Relaxed structures from a DFT study of these cases:
- tris(acetylacetonato)ruthenium adsorbed on amorphous WO3 with 4.1 OH per nm² (a model of tungsten's native oxide)
- the reaction O-H* + Ru(acac)3 → O-Ru(acac)2* + Hacac (Ru(acac)3 = tris(acetylacetonato)ruthenium) on amorphous WO3 with 4.1 OH per nm² (a model of tungsten's native oxide)

They can include metastable forms and reference structures, such as a clean host or a free molecule. Learned potentials proposed many of the starting structures, and made any amorphous part.

A slab (C10H19O79RuW24, net moment 1 μB), relaxed in r2SCAN+rVV10 with the first 41 atoms held:
133
Lattice="13 0 0 -6.5 11.2583 0 0 0 35" pbc="T T F"
O 9.265 6.312 6
O 4.03 7.802 6.834
O 5.083 1.396 6.901
O 6.802 7.093 6.996
W 8.525 6.497 7.505
O 9.619 2.319 7.848
W 5.19 7.299 7.954
O -4.59 11.031 8.09
O 8.461 4.839 8.161
O -3.351 7.589 8.39
W 5.209 1.922 8.495
O -0.436 8.037 8.541
O 4.078 3.421 8.591
O 6.772 2.964 8.651
O 0 2.267 8.779
O 4.562 5.848 8.786
O 1.914 5.646 9.039
W 8.707 3.062 9.056
O 5.324 8.605 9.173
O 6.236 0.538 9.312
O -2.498 9.727 9.434
O 3.776 1.086 9.534
O 7.17 6.813 9.628
W -1.751 8.041 9.59
W 3.143 4.679 9.686
W -3.952 10.958 9.659
O -5.116 9.355 10.006
O -2.032 6.262 10.066
O 8.383 1.628 10.191
O 9.856 3.882 10.182
O 2.038 3.284 10.321
W 0.402 2.379 10.408
O 1.269 0.734 10.642
W 6.707 8.163 10.662
O -0.513 4.042 10.75
W 7.045 0.512 11.014
O 11.819 1.503 11.228
O 2.555 7.682 11.188
O 1.342 10.29 11.179
O 3.686 5.254 11.291
O -0.996 8.367 11.286
O 5.681 9.85 11.298
W -1.928 4.939 11.44
O 5.266 7.314 11.637
O 5.394 0.155 11.762
O -3.489 10.393 11.789
O 9.223 5.704 12.02
O 7.741 7.886 12.2
W 5.127 11.239 12.221
O -0.999 6.107 12.417
W 3.566 7.037 12.385
O 7.252 1.694 12.5
O 3.263 1.686 12.591
O 3.467 10.962 12.735
O 0.592 2.743 12.818
O 10.648 3.727 12.765
W 3.891 0.152 12.951
W -0.707 8.192 13.174
W 8.759 6.802 13.344
O -2.719 7.707 13.319
O 1.016 8.801 13.337
O 2.323 6.082 13.516
O 3.6 8.478 13.564
O 6.16 11.203 13.642
O -1.389 9.692 13.744
O 4.647 5.893 14.106
O 7.26 5.913 14.075
O 5.315 0.958 14.228
W 6.816 1.916 14.316
O 7.964 0.075 14.418
O 8.681 2.896 14.375
O 6.124 3.511 14.365
W 2.41 9.827 14.358
W 0.75 3.23 14.488
O 2.58 3.57 14.455
O -3.702 10.955 14.537
O 11.065 1.834 14.619
O 9.715 5.458 14.613
W 10.215 3.723 14.671
O -0.786 4.236 14.706
H -0.734 6.179 14.672
O -0.553 7.138 14.702
O -4.726 8.219 14.86
W 3.045 5.345 15.144
O 4.008 10.539 15.291
O 0.521 1.763 15.471
W 6.058 5.51 15.457
W 11.808 0.513 15.626
W -4.625 9.824 15.616
O 1.896 9.118 15.874
O 1.287 4.737 15.961
O 6.73 10.472 16.089
O 7.121 1.81 16.223
O 4.436 4.639 16.153
O 2.82 6.738 16.207
O 6.054 6.978 16.315
H 0.715 5.412 16.376
O 10.31 3.531 16.527
H -2.419 6.954 16.545
H 7.693 1.111 16.558
H 7.261 3.573 16.623
O 7.151 4.547 16.623
H 10.681 2.759 17.003
O -3.747 9.631 17.063
O 11.397 1.086 17.196
O 0.264 7.111 17.244
H -1.769 5.611 17.472
C -2.025 6.669 17.525
Ru 2.051 8.01 17.5
C -0.817 7.497 17.806
O 3.859 8.806 17.829
H 6.593 8.799 18.241
H -2.81 6.827 18.261
C -0.945 8.65 18.596
O 1.298 9.467 18.597
H 5.747 10.303 18.6
C 4.588 8.528 18.833
H -1.944 8.885 18.932
C 5.882 9.272 18.922
C 0.054 9.559 18.918
H 6.312 0.407 19.008
O 2.199 6.777 19.016
C -0.283 10.806 19.677
C 4.295 7.564 19.815
C 3.179 6.744 19.851
H 6.293 9.241 19.929
H -1.298 10.781 20.066
H 2.984 4.712 20.429
H 0.429 10.947 20.49
H 5.036 7.418 20.588
C 3.031 5.693 20.907
H 2.087 5.837 21.437
H 3.854 5.709 21.616

A slab (C10H19O79RuW24, net moment 1 μB), relaxed in r2SCAN+rVV10 with the first 41 atoms held:
133
Lattice="13 0 0 -6.5 11.2583 0 0 0 35" pbc="T T F"
O 9.265 6.312 6
O 4.03 7.802 6.834
O 5.082 1.396 6.901
O 6.802 7.093 6.996
W 8.525 6.497 7.505
O 9.619 2.319 7.848
W 5.19 7.299 7.954
O -4.59 11.031 8.09
O 8.461 4.839 8.161
O -3.351 7.589 8.39
W 5.209 1.922 8.495
O -0.436 8.037 8.541
O 4.078 3.421 8.591
O 6.772 2.964 8.651
O 0 2.267 8.779
O 4.562 5.848 8.786
O 1.914 5.646 9.039
W 8.707 3.062 9.056
O 5.324 8.605 9.173
O 6.236 0.538 9.312
O -2.498 9.728 9.434
O 3.776 1.086 9.534
O 7.17 6.813 9.628
W -1.751 8.041 9.59
W 3.144 4.679 9.686
W -3.952 10.958 9.659
O -5.116 9.355 10.006
O -2.032 6.262 10.066
O 8.383 1.628 10.191
O 9.856 3.882 10.182
O 2.038 3.284 10.321
W 0.402 2.379 10.408
O 1.269 0.734 10.642
O -0.513 4.042 10.75
W 6.707 8.163 10.662
W 7.045 0.512 11.014
O 11.819 1.503 11.228
O 2.555 7.682 11.188
O 1.342 10.29 11.179
O 3.686 5.254 11.291
O -0.996 8.367 11.286
O 5.682 9.85 11.3
W -1.927 4.939 11.441
O 5.266 7.314 11.637
O 5.394 0.155 11.762
O -3.49 10.394 11.789
O 9.224 5.704 12.02
O 7.742 7.885 12.2
W 5.129 11.24 12.221
O -0.998 6.107 12.417
W 3.566 7.037 12.385
O 7.251 1.694 12.5
O 3.264 1.687 12.592
O 3.468 10.963 12.735
O 0.591 2.746 12.825
O 10.649 3.728 12.766
W 3.891 0.152 12.951
W -0.707 8.192 13.173
W 8.759 6.803 13.344
O -2.719 7.706 13.32
O 1.016 8.801 13.336
O 2.324 6.082 13.518
O 3.601 8.478 13.563
O 6.161 11.206 13.643
O -1.39 9.692 13.744
O 4.648 5.895 14.109
O 7.26 5.914 14.075
O 5.315 0.958 14.228
W 6.816 1.916 14.316
O 7.963 0.075 14.416
O 8.681 2.897 14.373
O 6.124 3.511 14.366
W 2.41 9.828 14.356
W 0.748 3.233 14.494
O 2.579 3.57 14.463
O -3.703 10.956 14.537
O 11.065 1.836 14.622
O 9.714 5.459 14.615
W 10.213 3.724 14.672
O -0.789 4.238 14.712
H -0.735 6.18 14.674
O -0.551 7.139 14.702
O -4.727 8.22 14.858
W 3.046 5.346 15.147
O 4.008 10.539 15.289
O 0.519 1.764 15.476
W 6.06 5.511 15.459
W 11.807 0.514 15.628
W -4.627 9.825 15.615
O 1.899 9.117 15.871
O 1.285 4.742 15.962
O 6.729 10.474 16.091
O 7.122 1.81 16.223
O 4.438 4.64 16.155
O 2.822 6.738 16.212
O 6.056 6.978 16.317
H 0.715 5.42 16.376
O 10.304 3.531 16.529
H -2.418 6.953 16.543
H 7.697 1.112 16.557
H 7.263 3.572 16.622
O 7.153 4.546 16.622
H 10.674 2.759 17.006
O -3.748 9.631 17.062
O 11.393 1.084 17.199
O 0.265 7.114 17.244
H -1.768 5.615 17.477
C -2.024 6.673 17.525
Ru 2.051 8.015 17.501
C -0.816 7.503 17.804
O 3.86 8.81 17.829
H -2.81 6.835 18.259
H 6.58 8.822 18.251
C -0.946 8.659 18.588
O 1.296 9.477 18.59
H 5.737 10.328 18.612
C 4.575 8.555 18.85
H -1.946 8.896 18.92
C 5.871 9.296 18.934
C 0.051 9.572 18.905
H 6.271 0.416 18.96
O 2.192 6.798 19.03
C -0.29 10.827 19.649
C 3.155 6.791 19.886
C 4.267 7.616 19.851
H 6.284 9.267 19.941
H -1.295 10.792 20.062
H 0.439 10.998 20.441
H 2.975 4.771 20.508
H 4.995 7.492 20.64
C 2.992 5.763 20.963
H 2.032 5.905 21.461
H 3.795 5.81 21.694
